Relaxed structures: Fm-3m Au(111) on Pnma SrCO3(001)

4 cells of Au(111) on 1 of SrCO3(001), with [1-21] along [010]; the film is strained by +1.7% and +1.4% in the plane and −2.2% along its normal. The learned potential PET-MAD placed the film on the substrate, for up to three pairs of terminations. DFT then relaxed up to 6 Å on each side of the interface, with the rest of the substrate held and the rest of the film rigid, and the same atoms of each slab alone.

The interface (Au20C10O30Sr10), relaxed in r2SCAN+rVV10:
70
Lattice="5.1074 0 0 0 5.9142 0 0 0 44.8" pbc="T T F"
O 3.828 0.753 6.589
Sr 1.277 1.605 6.83
O 2.707 3.472 7.439
O 4.954 3.467 7.442
C 3.83 0.563 7.847
C 3.829 3.491 8.059
O 2.721 0.512 8.516
O 4.94 0.505 8.513
O 3.829 3.569 9.355
Sr 1.277 4.474 9.397
Sr 3.832 1.447 10.786
O 1.277 2.358 10.824
O 0.158 5.388 11.605
O 2.395 5.388 11.605
C 1.277 2.432 12.107
C 1.277 5.389 12.255
O 0.158 2.431 12.757
O 2.395 2.431 12.757
O 1.277 5.327 13.544
Sr 3.831 4.395 13.579
O 3.831 0.587 15.021
Sr 1.277 1.519 14.986
O 2.712 3.483 15.808
O 4.949 3.483 15.808
C 3.831 0.525 16.31
C 3.831 3.482 16.458
O 2.712 0.526 16.96
O 4.949 0.526 16.96
O 3.831 3.544 17.747
Sr 1.277 4.476 17.782
Sr 3.831 1.438 19.189
O 1.277 2.37 19.224
O 0.158 5.388 20.012
O 2.395 5.388 20.012
C 1.277 2.432 20.513
C 1.277 5.389 20.662
O 0.158 2.431 21.163
O 2.395 2.431 21.163
O 1.276 5.322 21.945
Sr 3.829 4.407 21.99
Sr 1.275 1.51 23.388
O 3.82 0.594 23.453
O 2.716 3.465 24.212
O 4.939 3.467 24.206
C 3.828 0.544 24.753
C 3.829 3.502 24.874
O 2.706 0.533 25.375
O 4.955 0.534 25.363
Sr 1.275 4.547 25.941
O 3.835 3.654 26.14
Au 2.454 0.556 28.796
Au 5.013 2.027 28.796
Au 2.44 3.49 28.87
Au 4.989 5.011 28.892
Au 4.131 0.574 31.165
Au 1.58 2.022 31.16
Au 4.154 3.503 31.17
Au 1.607 4.997 31.168
Au 0.712 0.556 33.476
Au 3.265 2.035 33.476
Au 0.712 3.513 33.476
Au 3.265 4.992 33.476
Au 2.417 0.552 35.789
Au 4.97 2.03 35.789
Au 2.417 3.509 35.789
Au 4.97 4.988 35.789
Au 4.121 0.553 38.156
Au 1.568 2.031 38.156
Au 4.121 3.51 38.156
Au 1.568 4.988 38.156

The strained slab of Fm-3m Au(111) alone (Au20), relaxed in r2SCAN+rVV10:
20
Lattice="5.1074 0 0 0 5.9142 0 0 0 22.4" pbc="T T F"
Au 2.436 0.56 6.567
Au 4.99 2.039 6.567
Au 2.436 3.517 6.567
Au 4.989 4.997 6.567
Au 4.145 0.558 8.892
Au 1.591 2.035 8.892
Au 4.145 3.515 8.892
Au 1.591 4.993 8.892
Au 0.732 0.554 11.2
Au 3.285 2.033 11.2
Au 0.732 3.511 11.2
Au 3.285 4.99 11.2
Au 2.437 0.55 13.514
Au 4.99 2.029 13.514
Au 2.437 3.507 13.514
Au 4.99 4.986 13.514
Au 4.141 0.551 15.881
Au 1.587 2.029 15.881
Au 4.141 3.508 15.881
Au 1.587 4.986 15.881
